Relaxed crystal structures

GdPt2Ge2 (P4/nmm), relaxed in r2SCAN:
{"group": "P4/nmm", "origin": 2, "cell": {"a": 4.323, "c": 9.953}, "sites": [["Gd", "2c", 0.25, 0.25, 0.2517], ["Pt", "2a", 0.75, 0.25, 0], ["Pt", "2c", 0.25, 0.25, 0.6241], ["Ge", "2b", 0.75, 0.25, 0.5], ["Ge", "2c", 0.25, 0.25, 0.8687]]}
